Relaxed crystal structures

CrTi2O5 (Cmcm), relaxed in r2SCAN+U:
{"group": "Cmcm", "cell": {"a": 3.771, "b": 9.895, "c": 10.051}, "sites": [["Cr", "4c", 0, 0.1822, 0.25], ["Ti", "8f", 0, 0.1353, 0.5674], ["O", "4c", 0, 0.8019, 0.25], ["O", "8f", 0, 0.0462, 0.1109], ["O", "8f", 0, 0.3088, 0.0626]]}
